Relaxed structures from a DFT study of Sb on Ga's site in free-standing monolayer GaTe

They can include metastable forms and reference structures, such as a clean host or a free molecule. Learned potentials proposed many of the starting structures, and made any amorphous part.

A slab (Ga71SbTe72, charge +1, net moment 1 μB), relaxed in HSE06:
144
Lattice="24.5458 0 0 -12.2729 21.2573 0 0 0 21" pbc="T T F"
Te 4.126 2.378 7.826
Te 0.006 2.463 7.81
Te -10.136 20.027 7.824
Te 20.44 2.329 7.945
Te 8.209 2.366 7.875
Te 12.288 2.363 7.902
Te 16.367 2.359 7.919
Te -2.057 5.918 7.886
Te 2.061 5.949 7.85
Te 6.157 5.924 7.873
Te 10.243 5.914 7.897
Te 14.324 5.906 7.913
Te 18.406 5.898 7.917
Te 16.362 9.449 7.922
Te -4.098 9.451 7.91
Te -0.003 9.461 7.891
Te 4.101 9.471 7.889
Te 8.193 9.462 7.907
Te 12.277 9.454 7.92
Te -6.14 12.988 7.918
Te -2.048 12.993 7.907
Te 2.048 12.999 7.91
Te 6.14 13.004 7.917
Te 10.229 12.996 7.933
Te 14.311 12.994 7.932
Te -8.179 16.518 7.906
Te -4.084 16.526 7.901
Te 0.006 16.532 7.912
Te 4.099 16.537 7.935
Te -6.092 20.065 7.863
Te -2.024 20.072 7.892
Te 2.056 20.071 7.912
Te 8.193 16.55 7.983
Te 12.241 16.535 7.962
Te 6.156 20.073 7.976
Te 10.222 20.07 7.968
Ga 0.106 0.064 8.871
Ga 4.152 0.021 9.07
Ga 8.212 0.007 9.132
Ga 2.096 3.585 9.059
Ga 6.169 3.561 9.111
Ga 10.246 3.552 9.146
Ga 22.478 3.564 9.124
Ga 0.003 7.098 9.124
Ga 4.113 7.108 9.124
Ga 8.2 7.096 9.147
Ga 2.049 10.634 9.15
Ga -6.125 17.711 9.141
Ga 14.324 17.684 9.146
Ga 12.283 0.002 9.157
Ga 16.352 0.005 9.183
Ga 14.321 3.547 9.168
Ga 18.394 3.547 9.182
Ga 12.28 7.09 9.166
Ga 16.361 7.086 9.172
Ga 20.444 7.094 9.16
Ga -2.049 10.632 9.157
Ga 6.145 10.637 9.159
Ga 10.234 10.629 9.177
Ga 14.318 10.626 9.181
Ga 18.406 10.627 9.173
Ga -4.091 14.168 9.165
Ga -0.002 14.171 9.165
Ga 4.09 14.17 9.178
Ga 8.181 14.158 9.194
Ga 12.27 14.156 9.2
Ga 16.365 14.158 9.177
Ga -2.04 17.715 9.156
Ga 2.044 17.715 9.176
Ga 6.124 17.707 9.219
Ga 10.226 17.714 9.261
Ga 8.181 21.255 9.251
Ga 4.178 0.05 11.518
Ga 2.132 3.594 11.506
Ga 8.203 0.012 11.584
Ga 12.261 0.003 11.609
Ga 16.311 0.002 11.633
Ga 14.316 3.549 11.62
Ga 18.392 3.544 11.634
Ga 6.173 3.564 11.564
Ga 10.241 3.553 11.598
Ga 22.445 3.574 11.575
Ga 0.004 7.093 11.575
Ga 4.112 7.098 11.577
Ga 8.197 7.092 11.599
Ga 12.278 7.088 11.618
Ga 16.36 7.086 11.625
Ga 20.441 7.09 11.612
Ga -2.05 10.627 11.609
Ga 2.044 10.624 11.601
Ga 6.133 10.616 11.611
Ga 10.231 10.622 11.63
Ga 14.318 10.624 11.633
Ga 18.406 10.625 11.625
Ga 8.157 14.123 11.643
Ga -4.094 14.168 11.617
Ga -0.008 14.166 11.616
Ga 4.079 14.158 11.63
Ga 16.361 14.156 11.63
Ga -6.129 17.713 11.592
Ga -2.05 17.715 11.608
Ga 2.028 17.711 11.629
Ga 14.317 17.652 11.597
Sb 12.168 21.194 11.6
Ga 12.265 14.154 11.653
Ga 6.103 17.695 11.669
Ga 10.162 17.673 11.72
Ga 8.115 21.221 11.711
Te 4.111 2.377 12.807
Te 8.186 2.369 12.839
Te 0.05 2.454 12.809
Te -2.032 5.904 12.848
Te 2.055 5.903 12.819
Te 6.142 5.906 12.837
Te -10.123 20.077 12.825
Te -6.133 20.088 12.831
Te 12.269 2.363 12.864
Te 16.353 2.363 12.888
Te 20.462 2.368 12.887
Te 10.228 5.905 12.862
Te 14.317 5.905 12.877
Te 18.411 5.906 12.88
Te -4.088 9.443 12.871
Te 0 9.434 12.85
Te 4.085 9.434 12.856
Te 8.179 9.441 12.868
Te 12.274 9.442 12.884
Te 16.366 9.445 12.883
Te -6.135 12.99 12.88
Te -2.052 12.984 12.869
Te 2.031 12.975 12.871
Te 6.111 12.958 12.89
Te 10.22 12.977 12.901
Te 14.32 12.987 12.895
Te -8.175 16.544 12.867
Te -4.1 16.538 12.861
Te -0.019 16.527 12.872
Te 4.056 16.513 12.899
Te 8.129 16.465 12.924
Te 12.278 16.536 12.904
Te -2.057 20.079 12.859
Te 2.007 20.072 12.885
Te 6.051 20.067 12.917
Te 9.905 19.894 13.19

A slab (Ga71SbTe72), relaxed in HSE06:
144
Lattice="24.5458 0 0 -12.2729 21.2573 0 0 0 21" pbc="T T F"
Te 4.087 2.396 7.986
Te 8.183 2.364 8.005
Te 12.273 2.363 8.008
Te 16.362 2.364 8.004
Te 20.46 2.396 7.985
Te 0 2.542 7.954
Te -2.052 5.943 8.004
Te 2.052 5.942 8.004
Te 6.138 5.917 8.002
Te 10.229 5.906 8.009
Te 14.317 5.906 8.009
Te 18.408 5.917 8.002
Te 12.273 9.449 8.02
Te -4.093 9.465 8.002
Te 0 9.463 8.014
Te 4.093 9.465 8.001
Te 8.185 9.451 8.013
Te 16.361 9.451 8.014
Te -6.138 12.993 8.02
Te -2.046 13 8.014
Te 2.046 13 8.013
Te 6.138 12.992 8.019
Te 10.228 12.989 8.036
Te 14.319 12.989 8.036
Te -8.181 16.522 8.026
Te -4.092 16.536 8.021
Te 0 16.538 8.007
Te 4.092 16.536 8.02
Te 8.182 16.522 8.025
Te -10.176 20.036 7.955
Te 10.177 20.036 7.955
Te -6.121 20.067 8.004
Te -2.043 20.08 8.01
Te 2.043 20.08 8.009
Te 6.122 20.067 8.003
Te 12.273 16.524 8.079
Ga 0.001 0.155 8.92
Ga 4.108 0.03 9.209
Ga 20.437 0.031 9.208
Ga 8.187 0.005 9.26
Ga 12.273 0.004 9.263
Ga 16.359 0.005 9.259
Ga 10.228 3.545 9.259
Ga 14.318 3.544 9.259
Ga 2.089 3.609 9.312
Ga 6.141 3.555 9.252
Ga 18.406 3.555 9.251
Ga 22.457 3.609 9.311
Ga -4.099 7.109 9.262
Ga 0 7.104 9.275
Ga 4.099 7.109 9.262
Ga 8.183 7.087 9.26
Ga 12.273 7.083 9.265
Ga 16.363 7.087 9.261
Ga -6.136 10.628 9.265
Ga -2.048 10.637 9.265
Ga 2.048 10.637 9.264
Ga 6.136 10.628 9.264
Ga 10.226 10.621 9.276
Ga 14.319 10.621 9.277
Ga 12.273 14.146 9.302
Ga -8.176 14.165 9.283
Ga -4.091 14.173 9.27
Ga 0 14.179 9.264
Ga 4.091 14.173 9.269
Ga 8.176 14.165 9.283
Ga -6.141 17.708 9.272
Ga -2.041 17.719 9.262
Ga 2.042 17.719 9.262
Ga 6.142 17.708 9.271
Ga 10.225 17.694 9.322
Ga 14.319 17.694 9.322
Sb 12.273 19.933 11.058
Ga 4.126 0.05 11.657
Ga 8.185 0.006 11.712
Ga 12.273 0.005 11.715
Ga 16.361 0.006 11.711
Ga 20.421 0.05 11.655
Ga 6.124 3.549 11.704
Ga 10.225 3.541 11.711
Ga 14.321 3.541 11.711
Ga 18.422 3.549 11.703
Ga -4.074 7.091 11.712
Ga 0 7.085 11.729
Ga 4.075 7.091 11.712
Ga 8.178 7.08 11.712
Ga 12.273 7.077 11.716
Ga 16.368 7.08 11.712
Ga -6.125 10.611 11.715
Ga -2.045 10.632 11.716
Ga 2.045 10.632 11.716
Ga 6.125 10.611 11.714
Ga 10.225 10.613 11.727
Ga 14.321 10.613 11.728
Ga -8.157 14.13 11.736
Ga 8.157 14.13 11.736
Ga -4.086 14.169 11.721
Ga 0 14.177 11.715
Ga 4.086 14.169 11.72
Ga -6.123 17.704 11.726
Ga -2.036 17.719 11.713
Ga 2.036 17.719 11.712
Ga 6.124 17.703 11.725
Ga -1.951 3.528 11.761
Ga 1.951 3.527 11.761
Ga 12.273 14.141 11.752
Ga -10.119 17.605 11.789
Ga 10.119 17.605 11.787
Te -0.001 2.306 12.927
Te 4.079 2.373 12.944
Te 20.467 2.372 12.943
Te -10.186 20.068 12.914
Te 6.153 20.082 12.949
Te 10.186 20.066 12.914
Te 8.174 2.367 12.958
Te 12.273 2.365 12.964
Te 16.372 2.366 12.957
Te -2.053 5.922 12.969
Te 2.053 5.922 12.968
Te 6.13 5.907 12.956
Te 10.224 5.9 12.964
Te 14.322 5.9 12.964
Te 18.416 5.907 12.956
Te -4.086 9.447 12.97
Te 4.086 9.448 12.97
Te 8.174 9.437 12.969
Te 12.273 9.434 12.976
Te 16.371 9.437 12.97
Te 0 9.459 12.965
Te -6.114 12.961 12.979
Te -2.041 12.995 12.969
Te 2.041 12.995 12.969
Te 6.114 12.961 12.977
Te 10.216 12.97 12.99
Te 14.33 12.97 12.991
Te -8.09 16.454 13.046
Te -4.073 16.537 12.97
Te 0 16.538 12.97
Te 4.073 16.537 12.968
Te 8.09 16.454 13.045
Te 12.273 16.518 12.986
Te -6.153 20.082 12.951
Te -2.047 20.08 12.966
Te 2.047 20.08 12.965

A slab (Ga71SbTe72, charge -1, net moment 1 μB), relaxed in r2SCAN+rVV10:
144
Lattice="24.3866 0 0 -12.1933 21.1194 0 0 0 21" pbc="T T F"
Te -9.993 19.861 7.494
Te 0.015 2.468 7.615
Te 4.076 2.379 7.737
Te -6.032 19.939 7.738
Te 12.222 2.349 7.815
Te 8.158 2.357 7.757
Te -2.038 5.847 7.835
Te 18.301 5.843 7.847
Te 2.048 5.904 7.778
Te 6.115 5.895 7.761
Te 10.181 5.882 7.798
Te 14.241 5.868 7.83
Te -4.064 9.374 7.824
Te -0.001 9.392 7.806
Te 4.075 9.415 7.791
Te 8.142 9.415 7.816
Te 12.199 9.402 7.828
Te 16.258 9.388 7.837
Te -6.098 12.897 7.818
Te -2.028 12.902 7.814
Te 2.044 12.92 7.829
Te 6.106 12.937 7.832
Te 10.167 12.937 7.847
Te 14.207 12.93 7.839
Te -8.133 16.405 7.798
Te -4.047 16.414 7.786
Te 0.022 16.428 7.823
Te -1.993 19.945 7.785
Te 2.067 19.942 7.83
Te 10.174 19.971 7.831
Te 16.284 2.343 7.85
Te 4.095 16.447 7.876
Te 20.336 2.274 7.982
Te 8.17 16.482 7.989
Te 12.122 16.489 7.965
Te 6.174 19.963 8.012
Ga 0.255 0.065 8.73
Ga -8.116 21.107 8.911
Ga 8.161 0.008 9.019
Ga 2.018 3.534 9.005
Ga 6.115 3.536 8.999
Ga 10.175 3.527 9.044
Ga 4.081 7.062 9.036
Ga 8.138 7.054 9.046
Ga -6.091 17.598 9.017
Ga -10.147 17.674 9.035
Ga 16.263 0.009 9.139
Ga -1.972 3.49 9.107
Ga 14.249 3.518 9.09
Ga 18.298 3.512 9.149
Ga -4.058 7.03 9.098
Ga 0.005 7.038 9.059
Ga 12.205 7.05 9.074
Ga 16.273 7.035 9.094
Ga -6.088 10.556 9.084
Ga -2.031 10.555 9.074
Ga 2.036 10.562 9.064
Ga 6.099 10.582 9.069
Ga 10.169 10.587 9.088
Ga 14.226 10.578 9.09
Ga -8.127 14.079 9.081
Ga -4.063 14.078 9.064
Ga 0.002 14.08 9.077
Ga 4.074 14.09 9.107
Ga 8.134 14.088 9.135
Ga 12.187 14.104 9.135
Ga -2.024 17.602 9.052
Ga 2.045 17.605 9.106
Ga 0.025 21.116 9.067
Ga 6.1 17.597 9.215
Ga 10.169 17.752 9.317
Ga 8.254 21.073 9.328
Sb 11.93 20.6 11.201
Ga 4.046 0.017 11.343
Ga 8.121 0.01 11.443
Ga 1.952 3.473 11.44
Ga 6.102 3.535 11.422
Ga -6.099 17.601 11.443
Ga -1.947 3.467 11.543
Ga 10.161 3.525 11.471
Ga 14.238 3.519 11.517
Ga -4.053 7.025 11.523
Ga 0.003 7.025 11.486
Ga 4.056 7.034 11.459
Ga 8.129 7.046 11.473
Ga 12.199 7.046 11.499
Ga 16.271 7.036 11.521
Ga 2.027 10.549 11.491
Ga 6.077 10.549 11.495
Ga -6.09 10.559 11.51
Ga -2.034 10.551 11.5
Ga 10.165 10.58 11.515
Ga 14.225 10.577 11.517
Ga -4.071 14.081 11.491
Ga -0.011 14.075 11.502
Ga 4.056 14.073 11.536
Ga 16.253 14.081 11.506
Ga -2.042 17.603 11.478
Ga 2.019 17.598 11.534
Ga -10.147 17.652 11.47
Ga -0.022 21.115 11.493
Ga 18.301 3.5 11.571
Ga 8.091 14.052 11.554
Ga 12.178 14.111 11.558
Ga 6.08 17.583 11.639
Ga 4.006 21.111 11.557
Ga 10.095 17.766 11.777
Ga 8.197 20.998 11.794
Te 4.065 2.344 12.625
Te 12.179 2.349 12.743
Te 8.116 2.353 12.705
Te 2.045 5.834 12.698
Te 6.096 5.862 12.711
Te 10.156 5.867 12.736
Te 0.001 9.374 12.747
Te 4.054 9.362 12.743
Te 8.124 9.383 12.743
Te -8.114 16.441 12.725
Te -4.078 16.439 12.728
Te -10.127 20.005 12.7
Te -6.134 19.968 12.655
Te -2.069 19.952 12.732
Te 0.038 2.325 12.797
Te 16.239 2.35 12.813
Te 20.356 2.362 12.806
Te -2.016 5.854 12.753
Te 14.222 5.872 12.766
Te 18.294 5.872 12.796
Te -4.061 9.384 12.767
Te 12.193 9.388 12.764
Te 16.259 9.392 12.765
Te -6.095 12.91 12.76
Te -2.045 12.903 12.753
Te 2.011 12.888 12.761
Te 6.062 12.857 12.794
Te 10.156 12.903 12.805
Te 14.229 12.917 12.786
Te -0.032 16.422 12.758
Te 4.01 16.399 12.827
Te 12.232 16.477 12.774
Te 1.962 19.943 12.796
Te 8.075 16.327 12.862
Te 5.976 19.95 12.855
Te 9.692 19.7 13.506

A slab (Ga71SbTe72, charge -2), relaxed in r2SCAN+rVV10:
144
Lattice="24.3866 0 0 -12.1933 21.1194 0 0 0 21" pbc="T T F"
Te -9.97 19.839 7.45
Te 0.017 2.372 7.718
Te -8.111 16.383 7.736
Te -6.041 19.944 7.717
Te 10.091 19.934 7.681
Te 12.227 2.344 7.808
Te 4.04 2.395 7.797
Te 8.146 2.356 7.756
Te 6.106 5.88 7.758
Te 10.179 5.873 7.783
Te 14.248 5.856 7.823
Te -4.053 9.338 7.823
Te -0.01 9.35 7.826
Te 4.05 9.382 7.772
Te 8.131 9.4 7.789
Te 12.198 9.388 7.794
Te 16.264 9.367 7.821
Te -6.091 12.872 7.787
Te -2.031 12.877 7.801
Te 2.031 12.896 7.817
Te 6.077 12.906 7.784
Te 10.145 12.923 7.786
Te 14.209 12.914 7.789
Te -4.039 16.404 7.753
Te 0.018 16.417 7.797
Te 4.079 16.431 7.844
Te 12.135 16.48 7.842
Te -2.001 19.944 7.769
Te 2.062 19.935 7.811
Te 16.304 2.338 7.855
Te -2.023 5.771 7.943
Te 2.024 5.838 7.869
Te 18.312 5.82 7.862
Te 8.111 16.425 7.914
Te 6.165 19.953 8.01
Te 20.375 2.272 8.072
Ga -12.023 20.983 8.671
Ga -8.13 21.1 8.904
Ga 8.151 0.003 9.006
Ga 6.109 3.533 9.018
Ga 10.174 3.521 9.033
Ga 4.077 7.045 9.047
Ga 8.132 7.047 9.029
Ga 6.077 10.564 9.038
Ga 10.164 10.587 9.045
Ga -4.066 14.066 9.034
Ga 12.17 14.117 9.044
Ga 16.261 14.067 9.031
Ga -10.144 17.634 8.964
Ga -6.088 17.589 8.974
Ga -2.022 17.593 9.025
Ga 1.971 3.474 9.144
Ga 14.262 3.507 9.084
Ga 0 7.018 9.13
Ga 12.207 7.044 9.053
Ga 16.282 7.02 9.09
Ga 20.33 7.005 9.13
Ga -6.081 10.535 9.064
Ga -2.033 10.534 9.076
Ga 2.028 10.54 9.062
Ga 14.224 10.572 9.052
Ga 8.104 14.049 9.115
Ga -0.005 14.069 9.057
Ga 4.069 14.076 9.083
Ga 2.043 17.592 9.084
Ga 0.025 21.105 9.051
Ga 4.064 21.117 9.133
Ga 18.309 3.497 9.188
Ga 6.085 17.573 9.21
Ga 10.103 17.69 9.199
Ga -1.918 3.414 9.264
Ga 8.271 21.02 9.332
Sb 11.877 20.723 11.195
Ga 4.027 0.027 11.334
Ga 8.106 0.011 11.431
Ga 6.098 3.541 11.441
Ga -10.108 17.642 11.403
Ga -6.083 17.598 11.4
Ga 10.164 3.522 11.459
Ga 14.251 3.51 11.512
Ga 16.273 7.032 11.519
Ga 4.064 7.063 11.466
Ga 8.129 7.051 11.455
Ga 12.2 7.05 11.478
Ga -2.039 10.547 11.504
Ga 2.025 10.547 11.49
Ga -6.095 10.562 11.49
Ga 6.066 10.566 11.464
Ga 10.161 10.604 11.472
Ga 14.215 10.59 11.48
Ga -4.08 14.079 11.461
Ga -0.017 14.073 11.482
Ga 4.062 14.073 11.515
Ga 8.056 14.118 11.536
Ga 16.243 14.09 11.456
Ga 12.142 14.153 11.466
Ga -2.035 17.598 11.451
Ga 2.035 17.581 11.512
Ga 10.66 18.307 11.504
Ga -0.024 21.105 11.477
Ga 4.005 21.095 11.549
Ga 1.9 3.476 11.596
Ga 18.322 3.491 11.608
Ga -4.058 7.036 11.552
Ga 0.002 7.022 11.556
Ga 6.154 17.53 11.635
Ga -1.858 3.429 11.715
Ga 8.217 20.958 11.815
Te -10.19 20.007 12.612
Te -6.15 19.955 12.63
Te 4.085 2.331 12.656
Te 12.182 2.342 12.725
Te 8.125 2.351 12.7
Te 2.091 5.889 12.741
Te 6.107 5.877 12.713
Te 10.159 5.87 12.714
Te 4.066 9.386 12.74
Te 8.125 9.398 12.701
Te 12.186 9.399 12.726
Te 16.245 9.405 12.739
Te -6.114 12.919 12.723
Te -2.057 12.91 12.733
Te 2.005 12.894 12.736
Te 10.148 12.929 12.737
Te 14.196 12.949 12.713
Te -8.088 16.446 12.679
Te -4.072 16.438 12.694
Te -0.031 16.42 12.732
Te 12.262 16.514 12.687
Te -2.08 19.945 12.707
Te 16.236 2.334 12.817
Te 20.357 2.325 12.841
Te -2.045 5.887 12.806
Te 14.216 5.871 12.751
Te 18.282 5.878 12.817
Te -4.08 9.407 12.773
Te -0.003 9.397 12.769
Te 6.057 12.85 12.768
Te 4.02 16.395 12.797
Te 8.169 16.365 12.768
Te 1.952 19.927 12.777
Te 5.965 19.92 12.823
Te 0.086 2.606 13.216
Te 9.604 19.614 13.55

A slab (Ga71SbTe72, charge -2), relaxed in r2SCAN+rVV10:
144
Lattice="24.3866 0 0 -12.1933 21.1194 0 0 0 21" pbc="T T F"
Te -9.968 19.836 7.447
Te 0.017 2.367 7.725
Te -8.112 16.38 7.743
Te -6.041 19.941 7.724
Te 10.092 19.933 7.687
Te 12.225 2.342 7.814
Te 4.038 2.393 7.805
Te 8.145 2.353 7.763
Te 6.105 5.878 7.765
Te 10.177 5.87 7.79
Te 14.246 5.854 7.829
Te -4.054 9.336 7.828
Te -0.011 9.349 7.831
Te 4.048 9.379 7.778
Te 8.13 9.398 7.796
Te 12.196 9.385 7.801
Te 16.262 9.365 7.827
Te -6.092 12.869 7.792
Te -2.032 12.875 7.807
Te 2.029 12.894 7.824
Te 6.076 12.903 7.791
Te 10.144 12.921 7.792
Te 14.208 12.911 7.794
Te -4.04 16.402 7.759
Te 0.017 16.414 7.803
Te 4.077 16.429 7.849
Te -2.003 19.941 7.776
Te 2.06 19.932 7.817
Te 16.302 2.335 7.859
Te -2.023 5.768 7.949
Te 2.022 5.835 7.875
Te 18.311 5.818 7.867
Te 8.109 16.421 7.92
Te 12.135 16.478 7.851
Te 6.165 19.95 8.015
Te 20.374 2.27 8.076
Ga -12.019 20.977 8.676
Ga -8.132 21.096 8.909
Ga 8.15 0 9.014
Ga 6.108 3.53 9.024
Ga 10.173 3.518 9.039
Ga 8.131 7.045 9.036
Ga 6.075 10.561 9.044
Ga -4.067 14.064 9.04
Ga 12.169 14.114 9.049
Ga 16.26 14.064 9.037
Ga -10.144 17.637 8.969
Ga -6.09 17.586 8.98
Ga -2.024 17.591 9.032
Ga 14.26 3.504 9.09
Ga -0.001 7.017 9.135
Ga 4.075 7.042 9.053
Ga 12.205 7.041 9.06
Ga 16.28 7.018 9.096
Ga 20.329 7.003 9.135
Ga -6.081 10.532 9.069
Ga -2.034 10.532 9.082
Ga 2.026 10.538 9.068
Ga 10.163 10.584 9.052
Ga 14.223 10.569 9.058
Ga 8.102 14.047 9.122
Ga -0.006 14.068 9.063
Ga 4.067 14.075 9.09
Ga 2.041 17.59 9.09
Ga 0.023 21.103 9.057
Ga 4.064 21.113 9.137
Ga 1.969 3.471 9.152
Ga 18.308 3.495 9.191
Ga 6.083 17.571 9.216
Ga 10.1 17.688 9.203
Ga -1.918 3.41 9.27
Ga 8.271 21.02 9.336
Sb 11.878 20.72 11.201
Ga 4.023 0.024 11.338
Ga 8.104 0.008 11.438
Ga 6.097 3.539 11.447
Ga -10.105 17.642 11.408
Ga -6.085 17.596 11.406
Ga 10.162 3.519 11.466
Ga 14.25 3.507 11.518
Ga 8.128 7.049 11.462
Ga 12.199 7.047 11.485
Ga 16.272 7.029 11.524
Ga 4.063 7.061 11.472
Ga -2.041 10.545 11.509
Ga 2.023 10.544 11.496
Ga -6.096 10.558 11.495
Ga 6.064 10.563 11.471
Ga 10.16 10.602 11.479
Ga 14.213 10.587 11.486
Ga -4.081 14.078 11.467
Ga -0.018 14.071 11.488
Ga 4.06 14.071 11.521
Ga 8.053 14.115 11.543
Ga 12.142 14.149 11.472
Ga 16.242 14.085 11.462
Ga -2.036 17.595 11.458
Ga 2.032 17.579 11.519
Ga 10.659 18.304 11.508
Ga -0.026 21.103 11.483
Ga 1.897 3.474 11.604
Ga 18.32 3.489 11.612
Ga -4.059 7.034 11.556
Ga 0 7.021 11.561
Ga 6.149 17.526 11.641
Ga 4.006 21.092 11.553
Ga -1.858 3.425 11.721
Ga 8.22 20.957 11.818
Te -10.191 20.004 12.621
Te -6.153 19.953 12.636
Te 4.083 2.328 12.659
Te 8.123 2.348 12.706
Te 12.18 2.34 12.731
Te 2.089 5.888 12.746
Te 6.106 5.874 12.719
Te 10.158 5.868 12.721
Te 4.064 9.383 12.746
Te 8.124 9.396 12.708
Te 12.185 9.396 12.732
Te 16.244 9.402 12.744
Te -6.115 12.915 12.729
Te -2.058 12.908 12.738
Te 2.004 12.892 12.742
Te 10.147 12.927 12.743
Te 14.195 12.945 12.72
Te -8.089 16.441 12.684
Te -4.074 16.436 12.701
Te -0.033 16.418 12.739
Te 12.263 16.513 12.689
Te -2.081 19.943 12.714
Te 16.236 2.332 12.821
Te 20.356 2.323 12.845
Te -2.047 5.885 12.809
Te 14.215 5.869 12.757
Te 18.282 5.875 12.821
Te -4.081 9.405 12.779
Te -0.005 9.395 12.775
Te 6.054 12.846 12.775
Te 4.017 16.393 12.805
Te 8.165 16.362 12.773
Te 1.952 19.926 12.782
Te 5.966 19.919 12.827
Te 0.084 2.607 13.227
Te 9.607 19.612 13.553

A slab (Ga71SbTe72, charge -2, net moment 2 μB), relaxed in r2SCAN+rVV10:
144
Lattice="24.3866 0 0 -12.1933 21.1194 0 0 0 21" pbc="T T F"
Te 0.007 2.48 7.498
Te -10.046 19.886 7.509
Te 10.114 19.915 7.606
Te 4.065 2.339 7.748
Te 8.145 2.349 7.71
Te 2.047 5.882 7.738
Te 6.11 5.874 7.71
Te 10.177 5.873 7.74
Te -0.002 9.387 7.745
Te 4.072 9.403 7.728
Te -6.077 19.946 7.749
Te -2.012 19.938 7.728
Te 12.215 2.342 7.755
Te 16.284 2.339 7.767
Te 18.302 5.837 7.772
Te -2.043 5.851 7.772
Te 14.239 5.863 7.764
Te -4.068 9.379 7.756
Te 8.139 9.405 7.757
Te 12.199 9.398 7.766
Te 16.259 9.386 7.777
Te -6.104 12.907 7.759
Te -2.036 12.902 7.758
Te 2.04 12.911 7.762
Te 6.103 12.926 7.758
Te 10.171 12.931 7.775
Te 14.207 12.931 7.779
Te -8.15 16.427 7.789
Te -4.064 16.42 7.75
Te 0.009 16.425 7.763
Te 4.083 16.434 7.793
Te 2.054 19.936 7.755
Te 20.353 2.263 7.918
Te 8.165 16.468 7.902
Te 12.145 16.493 7.931
Te 6.155 19.953 7.905
Ga 0.1 0.067 8.668
Ga 8.15 0.004 8.985
Ga -1.945 3.474 9.032
Ga 1.983 3.499 8.961
Ga 6.106 3.522 8.97
Ga 10.166 3.517 8.987
Ga 14.253 3.509 9.017
Ga -4.062 7.032 9.029
Ga 0.001 7.031 8.998
Ga 8.131 7.042 8.987
Ga 12.204 7.045 9.01
Ga 16.278 7.027 9.023
Ga 4.08 7.051 8.983
Ga -6.088 10.563 9.02
Ga -2.033 10.551 9.01
Ga 2.035 10.555 9
Ga 6.093 10.577 9.003
Ga 10.168 10.587 9.022
Ga 14.226 10.582 9.027
Ga -8.133 14.084 9.037
Ga -4.07 14.079 9.013
Ga 0 14.076 9.013
Ga 4.073 14.084 9.032
Ga -6.101 17.6 9.009
Ga -2.033 17.6 9.003
Ga 2.043 17.599 9.031
Ga -8.174 21.079 8.974
Ga 0.015 21.103 9
Ga 16.263 -0.001 9.053
Ga 18.307 3.497 9.068
Ga 8.133 14.085 9.059
Ga 12.185 14.104 9.078
Ga 6.096 17.594 9.118
Ga -10.159 17.706 9.054
Ga 10.163 17.786 9.213
Ga 8.295 21.022 9.208
Sb 11.772 20.823 11.16
Ga 1.941 3.454 11.401
Ga 6.093 3.514 11.392
Ga 10.157 3.514 11.413
Ga 14.248 3.509 11.445
Ga 0.001 7.017 11.425
Ga 4.056 7.032 11.407
Ga 8.123 7.035 11.414
Ga 12.2 7.042 11.435
Ga -2.033 10.546 11.438
Ga 2.031 10.546 11.428
Ga -6.086 10.561 11.446
Ga 6.077 10.552 11.429
Ga 10.165 10.581 11.449
Ga -4.073 14.079 11.441
Ga -0.006 14.071 11.439
Ga -6.109 17.605 11.436
Ga -2.041 17.6 11.43
Ga -8.224 21.063 11.416
Ga -4.065 21.112 11.409
Ga -0.011 21.102 11.427
Ga -1.917 3.452 11.469
Ga 18.315 3.483 11.489
Ga -4.05 7.027 11.454
Ga 16.279 7.026 11.451
Ga 14.226 10.581 11.455
Ga -8.127 14.091 11.462
Ga 4.062 14.074 11.461
Ga 8.098 14.062 11.477
Ga 12.177 14.117 11.499
Ga 2.029 17.595 11.46
Ga 6.094 17.593 11.542
Ga -10.155 17.734 11.492
Ga 4.032 21.101 11.47
Ga 10.14 17.844 11.679
Ga 8.322 20.974 11.676
Te 4.054 2.339 12.594
Te 2.045 5.833 12.635
Te -6.104 19.97 12.641
Te 8.126 2.348 12.663
Te 12.188 2.342 12.67
Te 16.25 2.34 12.733
Te 20.377 2.336 12.696
Te -2.022 5.853 12.679
Te 6.098 5.858 12.662
Te 10.158 5.862 12.671
Te 14.227 5.864 12.693
Te 18.299 5.858 12.72
Te -4.064 9.384 12.703
Te 0.003 9.371 12.681
Te 4.059 9.368 12.683
Te 8.124 9.379 12.672
Te 12.194 9.384 12.696
Te 16.262 9.385 12.693
Te -6.092 12.898 12.707
Te -2.039 12.897 12.69
Te 2.019 12.887 12.691
Te 6.068 12.862 12.721
Te 10.152 12.899 12.738
Te 14.226 12.913 12.728
Te -8.126 16.43 12.69
Te -4.067 16.429 12.687
Te -0.018 16.418 12.692
Te 4.028 16.402 12.743
Te 8.103 16.352 12.746
Te 12.212 16.478 12.706
Te -2.042 19.946 12.685
Te 1.985 19.939 12.719
Te 6.017 19.959 12.739
Te 0.035 2.408 12.834
Te -10.043 19.926 12.889
Te 9.674 19.671 13.502
